Relaxed structures from a DFT study of F on O's site next to P on Si's site in SiO2 (P3221)

They can include metastable forms, forms that only their symmetry keeps from distorting, and reference structures, such as a clean host or a free molecule. Many lattices were held, and may come from another functional. Learned potentials proposed many of the starting structures, and made any amorphous part.

A supercell with the defect (1 F, 47 O, 1 P and 23 Si atoms), relaxed in r2SCAN:
72
Lattice="0 -8.5203 -5.416 0 8.5203 -5.416 9.8384 0 -5.416" pbc="T T T"
O 8.224 0.618 -13.828
O 6.335 -1.119 -13.25
O 8.677 3.125 -13.256
Si 9.737 -4.182 -12.695
Si 7.295 0.024 -12.637
Si 9.63 4.267 -12.635
O 8.753 -3.09 -12.034
O 6.386 1.191 -11.998
O 8.711 5.43 -11.999
O 3.344 -0.605 -11.566
O 8.235 -0.587 -11.472
O 5.707 3.66 -11.45
Si 3.801 -1.989 -10.877
Si 8.728 -1.989 -10.845
Si 6.261 2.285 -10.815
Si 8.668 6.539 -10.827
O 5.266 -1.794 -10.236
P 1.413 1.079 -10.182
O 7.538 -5.985 -10.132
O 7.689 2.561 -10.116
O 2.635 2.152 -10.031
O 7.725 -2.483 -9.677
O 2.781 -2.427 -9.708
O 5.243 1.732 -9.688
O 7.707 6.024 -9.636
Si 1.325 -2.195 -9.063
Si 8.611 -6.464 -9.045
Si 6.257 -2.26 -9.045
Si 8.72 2.008 -8.996
Si 6.255 6.263 -8.98
Si 3.825 1.889 -8.945
O 0.761 -3.6 -8.505
O 5.745 -3.635 -8.377
O 8.177 0.63 -8.364
O 5.759 4.877 -8.327
O 3.504 0.525 -8.142
O 3.855 -5.366 -7.873
O 6.3 -1.128 -7.893
O 3.836 3.135 -7.925
O 1.438 -1.175 -7.811
O 8.874 3.09 -7.801
Si 4.795 -4.237 -7.216
Si 7.215 0.015 -7.222
Si 4.748 4.261 -7.229
Si 2.368 -0.04 -7.132
O 3.869 -3.08 -6.577
O 1.422 1.171 -6.621
O 6.261 1.158 -6.601
O 3.798 5.406 -6.618
O 1.318 -7.499 -6.4
F 0.937 -4.597 -6.17
O 0.718 3.644 -6.057
O 8.117 -0.598 -6.028
O 5.6 3.629 -6.018
O 3.157 -0.651 -5.866
Si 6.126 2.238 -5.407
Si 1.29 2.274 -5.439
Si 3.768 -2.045 -5.341
O 0.362 -1.794 -4.802
O 2.729 2.591 -4.786
O 0.298 6.805 -4.803
O 5.229 -1.779 -4.716
O 0.165 -6.491 -4.446
O 0.303 1.722 -4.284
O 5.121 1.68 -4.274
O 2.794 -2.621 -4.186
Si 1.318 -2.32 -3.606
Si 3.697 2.044 -3.614
O 0.727 -3.672 -2.975
O 3.073 0.707 -2.981
O 1.373 -1.196 -2.441
Si 2.273 -0.025 -1.802

A supercell with the defect (1 F, 47 O, 1 P and 23 Si atoms), relaxed in HSE06:
72
Lattice="0 -8.5203 -5.416 0 8.5203 -5.416 9.8384 0 -5.416" pbc="T T T"
O 8.225 0.63 -13.819
O 6.341 -1.107 -13.262
O 8.696 3.133 -13.268
Si 9.741 -4.182 -12.698
Si 7.299 0.024 -12.637
Si 9.643 4.267 -12.635
O 8.761 -3.103 -12.019
O 6.392 1.181 -11.986
O 8.725 5.417 -11.985
O 3.345 -0.618 -11.569
O 8.237 -0.6 -11.484
O 5.713 3.648 -11.46
Si 3.795 -1.996 -10.874
Si 8.724 -1.994 -10.844
Si 6.255 2.279 -10.814
Si 8.666 6.533 -10.825
O 5.251 -1.797 -10.223
P 1.416 1.073 -10.181
O 7.531 -5.984 -10.121
O 7.673 2.557 -10.104
O 2.618 2.158 -10.019
O 7.712 -2.479 -9.686
O 2.765 -2.426 -9.716
O 5.223 1.735 -9.701
O 7.694 6.026 -9.646
Si 1.319 -2.184 -9.063
Si 8.614 -6.462 -9.046
Si 6.253 -2.253 -9.044
Si 8.714 2.013 -8.996
Si 6.251 6.271 -8.981
Si 3.817 1.901 -8.947
O 0.754 -3.583 -8.501
O 5.752 -3.621 -8.365
O 8.183 0.64 -8.354
O 5.762 4.893 -8.316
O 3.499 0.542 -8.138
O 3.866 -5.355 -7.884
O 6.305 -1.115 -7.904
O 3.844 3.148 -7.935
O 1.444 -1.165 -7.817
O 8.877 3.099 -7.813
Si 4.803 -4.237 -7.215
Si 7.222 0.015 -7.222
Si 4.755 4.263 -7.229
Si 2.373 -0.037 -7.133
O 3.878 -3.091 -6.566
O 6.274 1.15 -6.589
O 1.428 1.162 -6.608
O 3.804 5.395 -6.604
O 1.332 -7.506 -6.392
F 0.947 -4.614 -6.192
O 0.73 3.634 -6.067
O 8.12 -0.613 -6.041
O 5.609 3.617 -6.03
O 3.166 -0.66 -5.881
Si 6.128 2.234 -5.406
Si 1.289 2.269 -5.437
Si 3.766 -2.049 -5.342
O 0.349 -1.791 -4.791
O 2.718 2.587 -4.773
O 0.284 6.816 -4.79
O 5.218 -1.777 -4.706
O 0.157 -6.513 -4.456
O 0.288 1.726 -4.294
O 5.114 1.684 -4.283
O 2.783 -2.616 -4.197
Si 1.316 -2.309 -3.607
Si 3.698 2.05 -3.612
O 0.735 -3.656 -2.964
O 3.086 0.718 -2.965
O 1.383 -1.182 -2.452
Si 2.283 -0.023 -1.799

A supercell with the defect (1 F, 47 O, 1 P and 23 Si atoms), relaxed in PBEsol:
72
Lattice="0 -8.5203 -5.416 0 8.5203 -5.416 9.8384 0 -5.416" pbc="T T T"
O 8.219 0.593 -13.843
O 6.317 -1.135 -13.229
O 8.655 3.109 -13.232
Si 9.729 -4.18 -12.698
Si 7.285 0.021 -12.634
Si 9.618 4.266 -12.635
O 8.735 -3.081 -12.044
O 6.368 1.203 -12.015
O 8.693 5.447 -12.02
O 3.348 -0.581 -11.548
O 8.232 -0.567 -11.452
O 5.7 3.681 -11.428
Si 3.805 -1.984 -10.877
Si 8.733 -1.984 -10.841
Si 6.268 2.293 -10.815
Si 8.667 6.551 -10.831
O 5.286 -1.792 -10.253
P 1.432 1.057 -10.172
O 7.559 -5.976 -10.15
O 2.658 2.147 -10.051
O 7.715 2.577 -10.14
O 7.745 -2.493 -9.655
O 2.796 -2.435 -9.692
O 5.274 1.722 -9.664
O 7.724 6.018 -9.623
Si 1.324 -2.193 -9.069
Si 8.615 -6.475 -9.04
Si 6.26 -2.269 -9.043
Si 8.724 2.004 -9
Si 6.257 6.256 -8.98
Si 3.836 1.878 -8.943
O 0.747 -3.611 -8.53
O 5.744 -3.659 -8.392
O 8.169 0.612 -8.385
O 5.758 4.853 -8.344
O 3.515 0.496 -8.151
O 3.837 -5.382 -7.851
O 6.276 -1.139 -7.877
O 3.818 3.121 -7.906
O 1.413 -1.18 -7.8
O 8.858 3.078 -7.787
Si 4.786 -4.238 -7.214
Si 7.2 0.02 -7.226
Si 4.739 4.261 -7.228
Si 2.36 -0.038 -7.134
O 3.853 -3.065 -6.597
O 1.412 1.19 -6.644
O 6.24 1.178 -6.622
O 3.779 5.421 -6.639
O 1.297 -7.5 -6.4
F 0.939 -4.591 -6.168
O 8.105 -0.573 -6.014
O 0.713 3.668 -6.037
O 5.593 3.655 -5.993
O 3.141 -0.636 -5.845
Si 6.127 2.247 -5.405
Si 1.295 2.283 -5.44
Si 3.768 -2.04 -5.341
O 0.381 -1.784 -4.814
O 2.749 2.605 -4.801
O 0.313 6.828 -4.826
O 5.243 -1.766 -4.73
O 0.19 -6.492 -4.416
O 0.325 1.709 -4.269
O 5.139 1.668 -4.256
O 2.811 -2.641 -4.173
Si 1.322 -2.333 -3.606
Si 3.698 2.037 -3.613
O 0.719 -3.7 -2.996
O 3.058 0.688 -3
O 1.361 -1.221 -2.419
Si 2.262 -0.029 -1.798

A supercell with the defect (1 F, 47 O, 1 P and 23 Si atoms), relaxed in RPBE:
72
Lattice="0 -8.5203 -5.416 0 8.5203 -5.416 9.8384 0 -5.416" pbc="T T T"
O 8.217 0.583 -13.858
O 6.293 -1.132 -13.229
O 8.638 3.098 -13.21
Si 9.736 -4.191 -12.687
Si 7.277 0.022 -12.638
Si 9.612 4.265 -12.632
O 8.724 -3.094 -12.042
O 6.361 1.214 -12.02
O 8.675 5.453 -12.033
O 3.349 -0.567 -11.54
O 8.227 -0.565 -11.45
O 5.697 3.698 -11.411
Si 3.807 -1.978 -10.874
Si 8.73 -1.988 -10.838
Si 6.274 2.302 -10.807
Si 8.669 6.552 -10.831
O 5.298 -1.78 -10.259
O 7.569 -5.953 -10.16
P 1.434 1.081 -10.193
O 2.676 2.174 -10.079
O 7.728 2.592 -10.132
O 2.813 -2.446 -9.675
O 7.751 -2.507 -9.641
O 5.289 1.717 -9.648
O 7.733 6.012 -9.612
Si 1.326 -2.21 -9.068
Si 8.612 -6.471 -9.039
Si 6.257 -2.28 -9.037
Si 8.732 1.991 -8.99
Si 6.253 6.255 -8.987
Si 3.836 1.879 -8.948
O 0.747 -3.636 -8.537
O 5.727 -3.683 -8.405
O 8.167 0.586 -8.4
O 5.752 4.843 -8.357
O 3.507 0.484 -8.168
O 6.263 -1.159 -7.853
O 3.798 3.116 -7.894
O 3.817 -5.41 -7.824
O 1.39 -1.183 -7.8
O 8.867 3.048 -7.752
Si 4.77 -4.248 -7.211
Si 7.195 0.014 -7.223
Si 4.728 4.264 -7.23
Si 2.347 -0.037 -7.14
O 1.396 1.2 -6.658
O 3.827 -3.065 -6.611
O 6.233 1.187 -6.633
O 3.763 5.429 -6.645
O 1.289 -7.475 -6.434
F 0.972 -4.56 -6.157
O 8.109 -0.557 -6
O 0.714 3.685 -6.022
O 5.591 3.671 -5.987
O 3.135 -0.625 -5.844
Si 1.299 2.288 -5.439
Si 6.131 2.257 -5.407
Si 3.764 -2.038 -5.347
O 0.386 -1.777 -4.817
O 5.252 -1.76 -4.753
O 2.763 2.61 -4.807
O 0.328 6.815 -4.84
O 0.195 -6.461 -4.413
O 0.338 1.696 -4.26
O 2.819 -2.649 -4.166
O 5.157 1.662 -4.245
Si 1.321 -2.343 -3.604
Si 3.703 2.022 -3.611
O 0.718 -3.722 -3.007
O 3.068 0.652 -3.026
O 1.346 -1.235 -2.404
Si 2.258 -0.032 -1.806
